Relaxed structures: Fm-3m Ni(110) on I4/mcm Mo5Ge3(110)

4 cells of Ni(110) on 1 of Mo5Ge3(110), with [1-10] along [001]; the film is strained by +1.0% and +0.2% in the plane and −0.6% along its normal. The learned potential PET-MAD placed the film on the substrate, for up to three pairs of terminations. DFT then relaxed up to 6 Å on each side of the interface, with the rest of the substrate held and the rest of the film rigid, and the same atoms of each slab alone.

The interface (Ge12Mo20Ni40), relaxed in r2SCAN+rVV10:
72
Lattice="4.953 0 0 2.4765 6.952 0 0 0 38.4" pbc="T T F"
Ge 3.71 0.004 6.604
Ge 3.71 6.951 6.599
Ge 4.959 3.475 7.565
Mo 2.476 2.094 7.72
Mo 2.477 4.859 7.72
Mo 4.951 1.11 8.702
Mo 4.955 5.843 8.708
Mo 3.725 3.475 10.04
Mo 6.177 3.477 10.042
Ge 2.473 1.118 10.066
Ge 2.478 5.837 10.066
Mo 4.951 1.07 11.419
Mo 4.953 5.882 11.417
Ge 4.953 3.476 12.379
Mo 2.477 2.135 12.46
Mo 2.477 4.817 12.46
Ge 1.238 0 13.52
Ge 3.715 0 13.52
Mo 4.944 2.128 14.579
Ge 2.476 3.477 14.647
Mo 4.962 4.824 14.577
Mo 2.487 1.073 15.655
Mo 2.467 5.882 15.657
Ge 4.962 1.119 16.978
Mo 3.733 3.477 16.959
Mo 6.175 3.48 16.959
Ge 4.945 5.837 16.976
Mo 2.494 0.997 18.434
Mo 2.461 5.962 18.44
Ge 2.478 3.476 19.222
Mo 4.935 1.95 19.379
Mo 4.975 5.027 19.384
Ni 1.241 0.016 20.6
Ni 3.716 0.016 20.612
Ni 3.762 3.495 21.062
Ni 6.148 3.489 21.062
Ni 2.48 1.68 22.015
Ni 4.954 1.667 22.019
Ni 2.478 5.305 22.006
Ni 4.957 5.319 22.019
Ni 1.24 0.013 23.249
Ni 3.719 0.013 23.252
Ni 3.715 3.494 23.332
Ni 6.195 3.493 23.332
Ni 2.48 1.749 24.49
Ni 4.955 1.746 24.5
Ni 2.478 5.239 24.494
Ni 4.956 5.239 24.504
Ni 1.241 0.017 25.71
Ni 3.718 0.017 25.71
Ni 3.718 3.493 25.733
Ni 6.193 3.492 25.733
Ni 2.479 1.754 26.944
Ni 4.956 1.754 26.944
Ni 2.479 5.23 26.944
Ni 4.956 5.23 26.944
Ni 1.241 0.016 28.163
Ni 3.717 0.016 28.163
Ni 3.717 3.492 28.163
Ni 6.194 3.492 28.163
Ni 2.479 1.754 29.381
Ni 4.956 1.754 29.381
Ni 2.479 5.23 29.381
Ni 4.956 5.23 29.381
Ni 1.241 0.016 30.6
Ni 3.717 0.016 30.6
Ni 3.717 3.492 30.6
Ni 6.194 3.492 30.6
Ni 2.479 1.754 31.819
Ni 4.956 1.754 31.819
Ni 2.479 5.23 31.819
Ni 4.956 5.23 31.819

The strained slab of Fm-3m Ni(110) alone (Ni40), relaxed in r2SCAN+rVV10:
40
Lattice="4.953 0 0 2.4765 6.952 0 0 0 24" pbc="T T F"
Ni 1.241 0.018 6.6
Ni 3.718 0.018 6.6
Ni 3.718 3.494 6.6
Ni 6.194 3.494 6.6
Ni 2.48 1.756 7.706
Ni 4.956 1.756 7.706
Ni 2.48 5.232 7.706
Ni 4.956 5.232 7.706
Ni 1.241 0.018 8.944
Ni 3.718 0.018 8.944
Ni 3.718 3.494 8.944
Ni 6.194 3.494 8.944
Ni 2.48 1.756 10.172
Ni 4.956 1.756 10.172
Ni 2.48 5.232 10.172
Ni 4.956 5.232 10.172
Ni 1.241 0.018 11.382
Ni 3.718 0.018 11.382
Ni 3.718 3.494 11.382
Ni 6.194 3.494 11.382
Ni 2.48 1.756 12.609
Ni 4.956 1.756 12.609
Ni 2.48 5.232 12.609
Ni 4.956 5.232 12.609
Ni 1.241 0.018 13.828
Ni 3.718 0.018 13.828
Ni 3.718 3.494 13.828
Ni 6.194 3.494 13.828
Ni 2.48 1.756 15.047
Ni 4.956 1.756 15.047
Ni 2.48 5.232 15.047
Ni 4.956 5.232 15.047
Ni 1.241 0.018 16.265
Ni 3.718 0.018 16.265
Ni 3.718 3.494 16.265
Ni 6.194 3.494 16.265
Ni 2.48 1.756 17.484
Ni 4.956 1.756 17.484
Ni 2.48 5.232 17.484
Ni 4.956 5.232 17.484

The interface (Ge12Mo20Ni40), relaxed in r2SCAN+rVV10:
72
Lattice="4.953 0 0 2.4765 6.952 0 0 0 40.32" pbc="T T F"
Ge 3.707 0 7.383
Ge 4.962 3.472 8.149
Mo 2.499 2.094 8.394
Mo 2.456 4.859 8.397
Mo 5.069 1.089 9.31
Mo 4.838 5.86 9.318
Mo 3.731 3.465 10.641
Mo 6.174 3.487 10.644
Ge 2.513 1.117 10.706
Ge 2.438 5.838 10.706
Mo 4.955 1.069 12.028
Mo 4.948 5.884 12.027
Ge 4.953 3.476 12.998
Mo 2.477 2.135 13.079
Mo 2.477 4.817 13.079
Ge 1.238 0 14.138
Ge 3.715 0 14.138
Mo 4.953 2.135 15.197
Mo 4.953 4.817 15.197
Ge 2.477 3.476 15.279
Mo 2.451 5.881 16.244
Mo 2.486 1.078 16.287
Ge 4.939 1.106 17.605
Mo 1.256 3.466 17.619
Mo 3.69 3.48 17.628
Ge 4.926 5.83 17.585
Mo 2.483 1.107 18.933
Mo 2.421 5.791 18.873
Mo 4.988 2.285 19.859
Mo 5.017 4.818 19.912
Ge 2.552 3.456 20.335
Ge 3.305 6.923 20.943
Ni 6.678 5.199 21.838
Ni 1.708 1.843 21.91
Ni 4.115 1.708 22.011
Ni 4.18 5.12 22.097
Ni 2.918 3.454 23.22
Ni 5.394 3.451 23.2
Ni 5.364 6.923 23.165
Ni 0.411 0.004 23.25
Ni 1.669 1.721 24.405
Ni 4.133 1.719 24.433
Ni 6.607 5.199 24.375
Ni 4.131 5.202 24.472
Ni 2.891 3.458 25.639
Ni 5.375 3.463 25.638
Ni 5.375 6.932 25.638
Ni 2.893 6.942 25.662
Ni 1.656 1.724 26.857
Ni 4.132 1.722 26.868
Ni 4.133 5.198 26.878
Ni 6.608 5.199 26.851
Ni 2.894 3.461 28.082
Ni 5.37 3.461 28.082
Ni 2.894 6.937 28.082
Ni 5.37 6.937 28.082
Ni 1.655 1.723 29.301
Ni 4.132 1.723 29.301
Ni 4.132 5.199 29.301
Ni 6.608 5.199 29.301
Ni 2.894 3.461 30.52
Ni 5.37 3.461 30.52
Ni 2.894 6.937 30.52
Ni 5.37 6.937 30.52
Ni 1.655 1.723 31.738
Ni 4.132 1.723 31.738
Ni 4.132 5.199 31.738
Ni 6.608 5.199 31.738
Ni 2.894 3.461 32.957
Ni 5.37 3.461 32.957
Ni 2.894 6.937 32.957
Ni 5.37 6.937 32.957

The interface (Ge12Mo20Ni40), relaxed in r2SCAN+rVV10:
72
Lattice="4.953 0 0 2.4765 6.952 0 0 0 38.4" pbc="T T F"
Ge 4.96 3.475 6.713
Mo 2.48 2.276 6.993
Mo 2.482 4.679 6.995
Mo 4.955 1.153 7.891
Mo 4.956 5.801 7.895
Ge 2.473 1.099 9.203
Mo 3.724 3.475 9.176
Mo 6.177 3.477 9.175
Ge 2.476 5.855 9.203
Mo 4.951 1.083 10.533
Mo 4.954 5.869 10.532
Ge 4.952 3.477 11.537
Mo 2.477 2.139 11.584
Mo 2.477 4.812 11.584
Ge 1.238 0 12.66
Ge 3.715 0 12.66
Mo 4.953 2.135 13.719
Mo 4.953 4.817 13.719
Ge 2.477 3.476 13.8
Mo 2.491 1.077 14.78
Mo 2.462 5.875 14.78
Ge 4.962 1.118 16.125
Mo 1.251 3.477 16.138
Mo 3.701 3.474 16.139
Ge 4.943 5.833 16.123
Mo 2.491 1.091 17.493
Mo 2.461 5.859 17.492
Mo 4.932 2.194 18.474
Mo 4.973 4.755 18.471
Ge 2.476 3.474 18.638
Ge 3.712 6.948 19.581
Ge 6.189 6.949 19.599
Ni 2.473 1.917 20.44
Ni 2.469 5.027 20.442
Ni 4.95 1.761 20.84
Ni 4.944 5.179 20.839
Ni 3.708 3.469 21.953
Ni 6.185 3.472 21.953
Ni 3.708 6.946 21.983
Ni 6.184 6.946 21.989
Ni 2.467 1.743 23.131
Ni 2.471 5.197 23.132
Ni 4.945 1.735 23.219
Ni 4.947 5.205 23.219
Ni 3.704 3.47 24.4
Ni 6.187 3.47 24.4
Ni 3.708 6.946 24.404
Ni 6.184 6.946 24.405
Ni 2.47 1.734 25.608
Ni 4.946 1.73 25.634
Ni 2.468 5.205 25.608
Ni 4.945 5.209 25.634
Ni 3.707 3.47 26.84
Ni 6.184 3.47 26.84
Ni 3.707 6.946 26.84
Ni 6.184 6.946 26.84
Ni 2.469 1.732 28.058
Ni 4.946 1.732 28.058
Ni 2.469 5.208 28.058
Ni 4.946 5.208 28.058
Ni 3.707 3.47 29.277
Ni 6.184 3.47 29.277
Ni 3.707 6.946 29.277
Ni 6.184 6.946 29.277
Ni 2.469 1.732 30.496
Ni 4.946 1.732 30.496
Ni 2.469 5.208 30.496
Ni 4.946 5.208 30.496
Ni 3.707 3.47 31.714
Ni 6.184 3.47 31.714
Ni 3.707 6.946 31.714
Ni 6.184 6.946 31.714
